Relaxed point defects in CaMo2O7 (P21)

Each is one defect in a periodic cell, named by the atoms that it adds and removes. Nearby atoms may have rearranged, and its site needn't be the most stable one. Unless it was free, the lattice is the bulk crystal's, which may come from another functional.

One interstitial F atom (Ca6FMo12O42, charge -1), loosely relaxed in r2SCAN:
61
Lattice="6.9899 7.3312 0.0153 -1.4052 7.3312 7.2209 5.5848 -7.3312 7.2362" pbc="T T T"
O 1.694 2.146 0.474
O 5.886 4.082 1.946
O 2.995 4.03 2.374
O 7.559 7.392 2.551
Mo 4.685 4.556 3.12
O 4.705 6.244 3.274
O 4.737 -1.159 3.367
O 7.794 2.471 3.694
O 0.798 2.478 4.012
Mo 0.836 0.788 4.102
O 4.757 -3.613 4.743
O 2.571 0.297 4.744
O 4.946 3.825 4.687
O 2.642 7.631 5.003
O 6.801 0.369 5.262
O 6.669 7.577 5.308
Mo 3.288 0.168 6.451
O 4.413 -1.159 6.637
Mo 10.258 0.257 6.627
O 9.138 2.736 6.619
Mo 3.27 7.384 6.726
O 4.24 1.539 6.909
O 2.338 3.743 6.852
O 4.466 6.103 6.897
Ca 4.674 11.098 6.859
Ca 4.472 -3.521 7.048
Ca 4.88 3.76 6.999
O 11.435 1.408 7.264
O 7.085 4.817 7.305
O -0.225 4.947 7.302
O 4.084 8.812 7.293
O 6.71 -2.451 7.409
Ca 6.455 -0.072 7.502
Ca -0.576 7.286 7.502
O 8.872 -0.022 7.633
Ca 6.616 7.149 7.572
O 8.948 7.378 7.552
O 1.887 7.021 7.696
O 7.054 9.571 7.698
O 6.699 2.241 7.777
Mo 8.023 3.387 7.812
Mo 7.951 -3.601 7.887
Mo 0.932 3.738 7.852
F 9.641 4.79 8.059
O 4.443 3.965 9.278
O 4.646 -3.565 9.369
O 8.597 3.19 9.574
O 1.536 4.06 9.578
O 6.387 0.019 9.795
O 6.43 7.218 9.839
Mo 10.175 4.1 10.288
Mo 3.218 4.49 10.401
O 10.018 5.761 10.6
O 6.334 2.401 11.326
Mo 6.59 8.167 11.301
Mo 6.545 0.722 11.39
O 10.341 3.344 11.865
O 8.304 7.863 12.101
O 5.332 0.086 12.465
O 9.82 6.138 13.907
O 7.898 3.882 14.046

One interstitial F atom (Ca6FMo12O42, charge +1), loosely relaxed in r2SCAN:
61
Lattice="6.9899 7.3312 0.0153 -1.4052 7.3312 7.2209 5.5848 -7.3312 7.2362" pbc="T T T"
O 6.055 3.722 2.063
O 3.126 3.573 2.384
O 0.669 0.475 2.526
Mo 4.791 4.176 3.178
O 4.761 5.864 3.3
Mo 0.894 1.215 4.066
O 7.923 2.191 4.078
F 0.648 3.06 4.083
O 3.956 -1.144 4.289
O 2.527 0.922 4.62
O 5.032 3.488 4.765
O 2.705 7.625 4.909
O 6.765 -0.104 5.195
O 6.791 7.839 5.195
Mo 3.542 -0.251 6.099
O 4.445 5.863 6.644
Mo 3.389 7.255 6.584
Mo 10.318 -0.091 6.684
O 4.369 1.146 6.744
O 4.509 -1.527 6.831
O 2.48 10.803 6.811
O 9.409 3.398 6.855
O 9.003 6.903 6.882
Ca 4.889 -3.855 7.022
Ca 4.873 3.537 7.012
Ca 4.841 10.864 6.996
O 11.412 1.21 7.115
O 2.502 3.568 7.101
O 4.445 8.538 7.143
O -0.043 4.83 7.424
O 7.048 -2.475 7.483
Ca 6.5 -0.188 7.518
O 6.985 4.819 7.544
Ca 6.647 7.125 7.473
Ca -0.467 7.17 7.5
O 7.052 -5.183 7.572
O 6.909 2.134 7.633
O 2.031 7.046 7.643
O 8.927 -0.116 7.703
O 7.171 9.451 7.783
Mo 8.097 -3.814 7.87
Mo 8.036 3.453 7.906
Mo 1.047 3.599 8.023
O 4.468 -3.598 9.265
O 4.228 4.787 9.532
O 8.696 3.426 9.619
O 6.405 7.205 9.732
O 6.414 -0.218 9.803
O 1.532 3.921 9.806
O 9.217 5.953 9.8
O 3.513 -1.074 10.342
Mo 10.242 4.388 10.322
Mo 3.008 4.643 10.711
O 6.297 2.258 11.106
Mo 6.566 0.601 11.334
Mo 6.608 7.832 11.349
O 3.522 3.539 11.916
O 10.377 3.76 11.928
O 8.295 7.369 12.172
O 5.398 -0.016 12.482
O 9.925 5.839 14.182

One interstitial F atom (Ca6FMo12O42, atomic moments summing to 0.9 μB), loosely relaxed in r2SCAN:
61
Lattice="6.9899 7.3312 0.0153 -1.4052 7.3312 7.2209 5.5848 -7.3312 7.2362" pbc="T T T"
O 1.602 2.193 0.551
O 5.85 3.987 2.024
O 2.945 4.079 2.412
O 7.586 7.314 2.567
Mo 4.657 4.477 3.198
O 4.645 -1.156 3.39
O 4.781 6.15 3.436
O 0.45 2.615 3.623
O 7.838 2.488 3.743
Mo 0.778 0.948 3.978
O 2.53 0.753 4.675
O 4.873 3.656 4.725
O 4.76 10.611 4.704
O 2.632 7.609 4.934
O 6.79 0.366 5.238
O 6.692 7.731 5.233
O 4.191 -1.24 6.327
Mo 3.264 0.226 6.325
Mo 10.276 0.195 6.643
Mo 3.289 7.331 6.641
O 9.22 2.923 6.686
O 2.332 3.608 6.826
O 4.463 6.027 6.791
Ca 4.53 -3.557 6.948
O 4.373 1.382 7.025
Ca 4.872 3.685 7.017
Ca 4.682 11.037 6.994
O 4.167 8.72 7.223
O 11.44 1.372 7.255
O -0.186 4.933 7.31
O 6.681 -2.406 7.412
O 7.195 4.919 7.383
O 8.911 7.381 7.395
Ca 6.434 -0.012 7.474
Ca 6.551 7.214 7.535
Ca -0.533 7.271 7.478
O 8.872 0.006 7.642
O 1.911 7.01 7.633
O 6.98 9.575 7.717
O 6.793 2.311 7.799
Mo 7.908 -3.57 7.928
Mo 8.081 3.484 7.883
Mo 0.941 3.694 7.851
F 9.922 4.787 8.303
O 4.479 4.066 9.246
O 4.756 -3.597 9.495
O 1.57 3.994 9.562
O 8.592 3.305 9.7
O 6.337 -0.06 9.764
O 6.446 7.264 9.808
Mo 10.158 4.102 10.425
Mo 3.231 4.495 10.385
O 10.012 5.728 10.82
O 6.33 2.355 11.22
Mo 6.519 0.68 11.34
Mo 6.599 8.17 11.298
O 3.429 3.674 11.915
O 8.299 7.84 12.135
O 5.312 0.089 12.453
O 9.816 6.062 13.96
O 7.877 3.83 14.107

Nb in place of one Mo atom (Ca6Mo11NbO42, charge +1), loosely relaxed in r2SCAN:
60
Lattice="6.9899 7.3312 0.0153 -1.4052 7.3312 7.2209 5.5848 -7.3312 7.2362" pbc="T T T"
O 5.999 3.867 1.936
O 3.155 3.681 2.587
O 7.745 7.189 2.631
Mo 4.793 4.369 3.113
O 4.716 6.069 3.159
O 0.981 2.478 3.638
O 0.893 5.284 3.647
O 7.848 2.366 3.912
Mo 0.94 0.774 4.063
O 5.154 3.758 4.723
O 2.644 7.39 4.812
O 2.523 0.3 4.95
O 6.631 7.82 5.173
O 6.763 0.157 5.273
Mo 3.343 7.357 6.549
Mo 10.253 0.082 6.551
O 9.439 3.224 6.625
Mo 3.141 0.029 6.705
Ca 4.78 -3.784 6.786
O 2.344 3.647 6.76
O 11.579 1.191 6.906
Ca 4.729 3.567 6.889
O 4.451 6.044 6.855
O 4.269 8.784 6.926
O 3.676 -1.597 6.954
O 7.45 5.263 7.009
Ca 4.899 11.059 6.967
O 4.449 1.138 7.089
O -0.053 5.126 7.313
O 6.825 2.608 7.522
Ca 6.477 7.401 7.512
Ca 6.634 0.219 7.563
O 8.952 0.42 7.628
Mo 8.123 3.776 7.594
O 1.978 7.247 7.599
Ca -0.374 7.526 7.553
O 6.9 9.77 7.625
Mo 0.984 3.802 7.821
O 8.814 7.688 7.778
O 6.143 -2.077 7.909
O 6.753 -4.816 7.987
O 7.622 -2.065 7.997
O 4.593 4.109 9.125
Nb 6.881 -3.483 9.224
O 4.683 -3.647 9.338
O 8.729 4.012 9.352
O 1.665 4.012 9.521
O 6.268 7.249 9.745
O 6.368 0.596 9.837
Mo 10.326 4.39 10.292
Mo 3.361 4.551 10.275
O 10.555 6.059 10.422
O 3.346 6.231 10.469
Mo 6.566 -0.343 11.258
Mo 6.519 8.018 11.3
O 3.671 3.784 11.815
O 10.287 3.717 11.886
O 8.241 7.568 12.031
O 5.409 0.112 12.447
O 9.468 5.815 14.042

Nb in place of one Mo atom (Ca6Mo11NbO42, atomic moments summing to 0.8 μB), loosely relaxed in r2SCAN:
60
Lattice="6.9899 7.3312 0.0153 -1.4052 7.3312 7.2209 5.5848 -7.3312 7.2362" pbc="T T T"
O 5.863 3.887 1.99
O 2.944 3.851 2.316
O 7.618 7.469 2.486
Mo 4.629 4.322 3.141
O 4.676 5.996 3.384
O 7.842 2.428 3.864
Nb 0.838 0.825 4.126
O 0.643 2.72 4.051
O 4.846 3.504 4.669
O 2.627 7.646 4.895
O 2.59 0.339 4.958
O 6.645 0.327 5.279
O 6.535 7.66 5.307
Mo 10.217 0.002 6.616
Mo 3.247 7.339 6.61
Mo 3.218 0.03 6.652
O 4.23 -1.392 6.789
O 2.327 3.534 6.812
O 9.321 3.537 6.827
O 4.247 5.919 6.777
Ca 4.756 -3.71 6.921
Ca 4.775 3.597 6.948
Ca 4.77 10.933 6.951
O 11.268 1.303 7.135
O 4.284 1.308 7.21
O 4.289 8.623 7.192
O 6.894 -2.358 7.283
O -0.118 4.948 7.312
O 6.894 4.953 7.339
Ca 6.403 -0.059 7.53
Ca -0.584 7.264 7.467
O 6.93 -5.059 7.597
O 1.847 7.189 7.61
Ca 6.405 7.259 7.562
O 8.847 -0.142 7.657
O 6.951 2.258 7.73
O 8.821 7.212 7.691
O 6.944 9.589 7.728
Mo 7.944 -3.661 7.801
Mo 0.959 3.675 7.857
Mo 7.96 3.671 7.881
O 4.564 -3.402 9.201
O 4.519 3.966 9.199
O 8.639 3.945 9.582
O 1.606 3.965 9.563
O 6.327 -0.086 9.795
O 6.236 7.249 9.824
Mo 3.298 4.435 10.351
Mo 10.333 4.399 10.372
O 3.349 6.113 10.566
O 10.387 6.076 10.59
O 6.469 2.431 11.051
Mo 6.528 0.757 11.311
Mo 6.467 8.084 11.339
O 3.518 3.629 11.885
O 10.558 3.597 11.911
O 8.154 7.6 12.129
O 5.29 0.308 12.451
O 7.939 3.556 14.015
O 9.845 5.933 13.992

Nb in place of one Mo atom (Ca6Mo11NbO42, charge +2, atomic moments summing to 0.8 μB), loosely relaxed in r2SCAN:
60
Lattice="6.9899 7.3312 0.0153 -1.4052 7.3312 7.2209 5.5848 -7.3312 7.2362" pbc="T T T"
O 5.517 4.424 1.903
Nb 1.248 3.515 2.186
O 7.662 6.98 2.454
O 3.073 3.146 2.899
Mo 4.362 4.436 3.196
O 3.438 5.942 3.207
O 0.992 5.105 3.52
O 0.702 2.2 3.633
O 7.743 2.639 3.773
Mo 7.873 7.777 3.956
O 2.548 0.097 4.722
O 5.126 4.166 4.725
O 6.658 7.311 5.072
O 2.906 7.595 5.054
O 6.653 0.447 5.176
Mo 10.171 0.047 6.324
Mo 3.318 0.052 6.453
O 2.428 3.926 6.671
Ca 4.695 -3.799 6.844
O 4.345 -1.318 6.815
O 11.458 1.163 6.8
O 4.31 1.437 6.842
Mo 3.359 7.546 6.812
O 9.364 3.575 6.85
Ca 4.832 3.839 6.954
O 4.405 6.179 7.127
Ca 4.92 11.156 7.065
O 4.369 8.93 7.201
Ca -0.395 7.506 7.321
O 8.827 0.197 7.397
Ca 6.459 0.273 7.427
O -0.083 5.161 7.354
O 7.095 5.199 7.376
O 8.958 7.38 7.526
Ca 6.525 7.482 7.473
O 7.109 9.795 7.533
O 6.846 2.531 7.642
O 1.899 7.465 7.743
Mo 1.084 3.904 7.758
Mo 8 3.814 7.884
O 6.62 -4.88 7.976
O 6.751 -2.132 7.991
O 8.011 -2.558 8.063
O 4.695 4.006 9.241
O 4.68 -3.51 9.274
O 1.747 4.053 9.465
O 8.688 3.968 9.623
O 6.13 7.508 9.66
O 6.767 0.403 9.765
Mo 3.423 4.478 10.335
Mo 10.359 4.361 10.429
O 3.477 6.148 10.585
O 10.464 6.023 10.657
Mo 7.089 -0.539 11.156
Mo 6.407 8.288 11.191
O 3.603 3.668 11.873
O 8.137 7.766 11.854
O 10.518 3.594 11.963
O 5.894 -0.104 12.321
O 9.442 5.784 13.649

Nb in place of one Mo atom (Ca6Mo11NbO42, charge +3), loosely relaxed in r2SCAN:
60
Lattice="6.9899 7.3312 0.0153 -1.4052 7.3312 7.2209 5.5848 -7.3312 7.2362" pbc="T T T"
O 5.547 3.8 1.899
Nb 1.198 3.529 2.305
O 3.396 5.747 2.457
O 7.62 6.944 2.539
O 3.026 2.998 3.099
Mo 4.357 4.214 3.06
O 0.548 2.207 3.653
O 0.973 5.111 3.758
O 7.71 2.576 3.942
Mo 7.815 7.787 4.02
Mo 7.87 0.893 4.069
O 5.057 4.436 4.607
O 2.5 0.154 4.753
O 2.8 7.292 4.834
O 6.61 7.311 5.131
O 6.697 0.3 5.219
Mo 3.339 0.068 6.462
Mo 10.219 0.106 6.476
Mo 3.357 7.484 6.619
O 2.464 3.903 6.65
Ca 4.754 -3.74 6.782
O 4.394 -1.287 6.817
O 4.325 1.463 6.822
O 9.414 3.611 6.782
Ca 4.871 3.835 6.914
O 4.333 8.906 6.876
O 11.479 1.255 6.963
Ca 4.996 11.129 6.954
O 4.416 6.182 7.078
O 7.102 5.198 7.26
O -0.026 5.161 7.359
Ca 6.464 0.273 7.471
O 8.844 0.262 7.501
Ca -0.42 7.506 7.462
Ca 6.544 7.466 7.534
O 7.101 9.787 7.46
O 6.896 2.538 7.594
O 8.998 7.373 7.558
O 1.938 7.501 7.6
Mo 1.117 3.868 7.732
Mo 8.035 3.84 7.797
O 6.731 -4.787 8.04
O 6.928 -2.033 8.287
O 8.248 -2.388 8.402
O 4.743 -3.398 9.244
O 4.711 4.067 9.167
O 1.769 3.969 9.442
O 8.713 4.068 9.535
O 6.238 7.488 9.726
O 6.477 0.39 9.808
Mo 3.439 4.475 10.289
Mo 10.357 4.483 10.346
O 3.407 6.145 10.541
O 10.49 6.141 10.573
Mo 6.729 -0.462 11.267
O 3.679 3.667 11.82
O 10.475 3.723 11.881
O 8.206 7.761 11.99
O 5.558 0.052 12.406
O 9.535 5.861 13.893

Nb in place of one Mo atom (Ca12Mo23NbO84, charge -1), relaxed in r2SCAN:
120
Lattice="8.3951 -7.3312 -7.2056 8.3951 7.3312 -7.2056 4.1796 0 14.457" pbc="T T T"
O 14.556 -1.245 -11.022
O 12.401 0.32 -9.539
O 16.483 0.291 -9.156
Mo 13.045 0.035 -7.825
O 12.243 -3.821 -7.674
O 14.076 -1.362 -7.669
O 12.13 3.555 -7.592
O 14.1 1.323 -7.271
O 9.644 -2.33 -7.15
O 9.684 4.97 -7.116
Ca 9.239 -0.118 -6.93
Ca 16.203 -0.065 -6.904
O 9.668 -5.093 -6.779
O 11.674 -0.105 -6.79
O 18.644 -0.123 -6.785
O 9.746 2.273 -6.727
Nb 10.804 -3.653 -6.571
Mo 10.744 3.691 -6.567
O 7.271 -3.373 -5.214
O 14.407 -3.346 -5.195
O 7.314 3.957 -5.235
O 11.513 -3.354 -4.755
O 11.386 3.976 -4.849
O 9.083 -0.07 -4.643
O 16.087 -0.064 -4.63
O 9.078 7.244 -4.631
Mo 6.065 -2.911 -4.057
Mo 6.107 4.41 -4.059
Mo 13.171 -2.909 -4.026
Mo 13.075 4.414 -4.049
O 6.136 -1.233 -3.817
O 13.213 -1.224 -3.777
O 9.217 -4.905 -3.361
O 9.254 2.424 -3.369
O 16.233 2.437 -3.349
Mo 9.298 -6.577 -3.118
Mo 9.313 0.749 -3.124
Mo 16.293 0.761 -3.105
O 6.284 -3.749 -2.536
O 13.396 -3.744 -2.49
O 6.363 3.59 -2.545
O 13.291 3.58 -2.528
O 4.007 0.323 -2.324
O 11.007 0.308 -2.319
O 17.981 0.304 -2.312
O 8.099 0.288 -1.959
O 15.081 0.308 -1.937
Mo 4.649 0.022 -0.614
Mo 11.639 0.016 -0.609
Mo 18.609 0.003 -0.595
O 5.649 -1.405 -0.486
O 10.73 -3.797 -0.37
O 12.646 -1.397 -0.444
O 10.735 3.54 -0.373
Ca 6.162 -3.709 -0.271
Ca 13.168 -3.721 -0.266
Ca 6.097 3.613 -0.251
Ca 13.165 3.612 -0.253
O 12.699 1.299 -0.053
O 5.741 1.265 -0.039
O 8.286 -2.37 0.099
O 15.281 -2.371 0.136
O 8.3 4.965 0.081
Ca 7.818 -0.054 0.298
Ca 14.813 -0.055 0.319
Ca 0.84 0.018 0.287
O 3.281 -0.141 0.424
O 10.254 -0.132 0.414
O 17.226 -0.146 0.434
O 8.341 -5.071 0.503
O 8.36 2.254 0.496
O 15.342 2.263 0.5
Mo 9.344 3.681 0.646
Mo 9.347 -3.653 0.653
O 5.899 -3.366 1.994
O 12.885 -3.373 2
O 12.887 3.961 2.002
O 9.975 -3.361 2.364
O 9.98 3.975 2.362
O 7.692 -0.088 2.575
O 14.673 -0.073 2.591
Mo 11.672 -2.917 3.168
Mo 11.667 4.415 3.163
O 4.744 -1.244 3.409
O 11.732 -1.241 3.416
O 11.726 6.09 3.404
O 14.797 -4.922 3.846
O 7.865 2.415 3.856
O 14.827 2.433 3.868
Mo 7.906 0.742 4.1
Mo 14.889 0.758 4.116
O 11.875 -3.751 4.682
O 11.88 3.588 4.687
O 2.602 0.316 4.893
O 9.594 0.301 4.898
O 6.686 0.294 5.265
O 13.661 0.317 5.266
Mo 3.236 0.019 6.6
Mo 10.22 0.016 6.619
O 4.242 -1.4 6.747
O 11.202 -1.407 6.765
O 11.229 5.924 6.76
O 9.341 -3.786 6.86
O 9.328 3.535 6.858
Ca 11.893 -3.728 6.992
Ca 11.759 3.607 6.967
O 11.25 -6.041 7.168
O 4.299 1.295 7.161
O 11.29 1.291 7.171
O 6.886 -2.368 7.296
Ca 6.418 -0.058 7.525
O 8.835 -0.12 7.646
O 6.938 2.263 7.732
Mo 7.951 -3.646 7.863
Mo 7.947 3.677 7.889
O 8.554 -3.35 9.585
O 8.589 3.957 9.597
O 6.297 -0.1 9.794
Mo 6.493 0.74 11.317
O 5.266 0.261 12.455

One interstitial H atom (Ca6HMo12O42, charge +1), loosely relaxed in r2SCAN:
61
Lattice="6.9899 7.3312 0.0153 -1.4052 7.3312 7.2209 5.5848 -7.3312 7.2362" pbc="T T T"
O 5.886 3.913 2.078
O 2.965 4.036 2.395
O 7.76 7.068 2.624
H -0.137 3.022 2.855
Mo 4.672 4.445 3.209
O 4.81 6.122 3.413
O 4.604 -1.3 3.518
O 0.526 2.396 3.546
Mo 0.89 0.722 4.009
O 7.82 2.458 3.998
O 4.844 3.64 4.745
O 2.575 0.542 4.82
O 2.599 7.566 4.87
O 6.748 7.535 5.204
O 6.72 0.229 5.268
Mo 3.248 0.087 6.528
Mo 3.248 7.356 6.587
O 4.17 -1.381 6.687
Mo 10.255 0.054 6.682
O 2.337 3.555 6.827
O 4.298 5.974 6.794
O 9.365 3.562 6.885
Ca 4.786 -3.699 6.95
Ca 4.769 3.646 7.012
O 4.339 1.304 7.147
O 4.296 8.673 7.077
Ca 4.762 10.985 7.068
O 6.834 -2.37 7.35
O 11.313 1.33 7.266
O -0.083 4.983 7.385
O 6.937 4.992 7.383
Ca 6.444 -0.043 7.524
Ca -0.536 7.286 7.483
Ca 6.402 7.296 7.547
O 1.876 7.233 7.628
O 8.85 7.302 7.552
O 8.864 -0.12 7.693
O 6.957 2.283 7.7
O 6.91 9.614 7.653
O 6.99 -5.056 7.786
Mo 7.954 -3.604 7.909
Mo 0.965 3.665 7.872
Mo 7.972 3.682 7.896
O 4.507 4.038 9.258
O 4.689 -3.565 9.409
O 1.603 3.844 9.594
O 8.653 3.913 9.621
O 6.262 -0.147 9.792
O 6.359 7.352 9.806
Mo 3.259 4.367 10.429
Mo 10.293 4.41 10.413
O 10.364 6.089 10.48
O 6.485 2.376 11.011
Mo 6.5 0.708 11.297
Mo 6.536 8.109 11.373
O 3.525 3.504 11.926
O 10.446 3.756 11.997
O 8.237 7.685 12.189
O 5.271 0.306 12.471
O 9.876 5.979 14.039
O 7.932 3.626 14.106

One interstitial H atom (Ca6HMo12O42, charge -1), loosely relaxed in r2SCAN:
61
Lattice="6.9899 7.3312 0.0153 -1.4052 7.3312 7.2209 5.5848 -7.3312 7.2362" pbc="T T T"
O 5.91 3.894 1.937
O 2.996 3.921 2.349
O 7.667 7.253 2.556
Mo 4.705 4.386 3.099
O 4.77 6.069 3.291
O 0.85 2.317 4.032
O 7.793 2.458 4.038
Mo 0.898 0.626 4.126
Mo 7.895 0.771 4.164
O 4.922 3.606 4.643
O 2.6 0.112 4.852
O 2.682 7.682 4.897
O 6.661 0.175 5.24
O 6.68 7.411 5.272
Mo 3.246 -0.041 6.587
Mo 10.252 -0.004 6.631
Mo 3.28 7.326 6.609
O 4.268 -1.431 6.821
O 2.375 3.585 6.784
O 4.291 5.911 6.752
Ca 4.911 3.584 6.944
Ca 4.778 10.912 6.858
Ca 4.743 -3.754 7.022
O 9.405 3.377 7
O 4.274 1.288 7.055
O 11.356 1.239 7.187
O 4.32 8.604 7.195
O 6.924 -2.343 7.326
O 6.883 2.263 7.309
O -0.108 4.932 7.286
Ca 6.444 0.012 7.535
Ca -0.548 7.251 7.498
O 6.827 4.874 7.627
Ca 6.462 7.145 7.565
O 1.881 7.164 7.613
O 8.858 7.218 7.637
O 6.987 9.543 7.565
O 6.943 -5.067 7.69
O 8.881 -0.153 7.669
Mo 0.973 3.638 7.784
Mo 7.951 -3.651 7.858
Mo 7.97 3.526 7.98
O 4.445 3.632 9.233
O 4.684 -3.307 9.253
H 7.968 2.444 9.297
O 1.557 3.835 9.532
O 8.82 4.527 9.468
O 6.304 0.274 9.794
O 6.298 7.396 9.804
Mo 3.257 4.259 10.336
Mo 10.42 4.591 10.369
O 3.407 5.949 10.407
O 3.703 -1.104 10.739
Mo 6.573 0.921 11.394
O 6.445 2.612 11.41
O 3.417 3.573 11.936
O 10.403 3.626 11.852
O 8.197 7.636 12.149
O 5.405 0.296 12.52
O 9.84 5.902 13.981
O 7.941 3.542 14.073

One interstitial H atom (Ca6HMo12O42, atomic moments summing to 0.9 μB), loosely relaxed in r2SCAN:
61
Lattice="6.9899 7.3312 0.0153 -1.4052 7.3312 7.2209 5.5848 -7.3312 7.2362" pbc="T T T"
O 5.98 3.946 1.986
O 3.068 3.962 2.33
O 0.783 -0.07 2.558
Mo 4.758 4.401 3.142
O 4.819 6.075 3.386
O 7.945 2.38 3.839
O 0.946 2.416 3.881
Mo 1.006 0.736 4.09
O 4.972 3.571 4.667
O 2.695 0.267 4.894
O 2.562 7.707 4.94
O 6.759 0.254 5.229
O 6.773 7.594 5.25
Mo 3.303 0.011 6.62
Mo 10.298 -0.006 6.609
Mo 3.248 7.351 6.614
O 4.28 5.924 6.739
O 4.309 -1.406 6.787
O 2.403 3.527 6.8
O 9.384 3.529 6.827
Ca 4.818 3.629 6.931
Ca 4.812 10.899 6.947
Ca 4.83 -3.733 6.979
O 11.352 1.288 7.147
O 4.368 1.3 7.16
O 4.373 8.612 7.158
O 6.953 -2.373 7.293
O 6.925 4.941 7.297
O -0.034 4.951 7.288
Ca 6.494 -0.064 7.491
Ca -0.499 7.276 7.515
Ca 6.415 7.261 7.488
O 8.906 -0.125 7.624
O 8.899 7.21 7.643
O 6.973 -5.055 7.711
O 1.875 7.238 7.671
O 7.004 9.583 7.685
O 7.01 2.256 7.752
Mo 1.019 3.664 7.826
Mo 8.006 -3.655 7.859
Mo 8.01 3.682 7.861
O 4.573 -3.413 9.22
O 4.659 3.749 9.308
O 1.686 3.931 9.54
O 8.651 4.017 9.56
O 6.395 -0.279 9.759
O 6.374 7.213 9.77
H 5.777 2.809 10.336
Mo 3.364 4.369 10.341
Mo 10.347 4.441 10.368
O 3.488 6.05 10.456
O 10.447 6.123 10.552
O 6.488 2.424 10.888
Mo 6.463 0.577 11.275
Mo 6.584 8.035 11.296
O 3.524 3.654 11.918
O 10.545 3.66 11.915
O 8.268 7.575 12.105
O 5.241 0.252 12.469
O 7.972 3.517 14.045
O 9.886 5.908 14.02
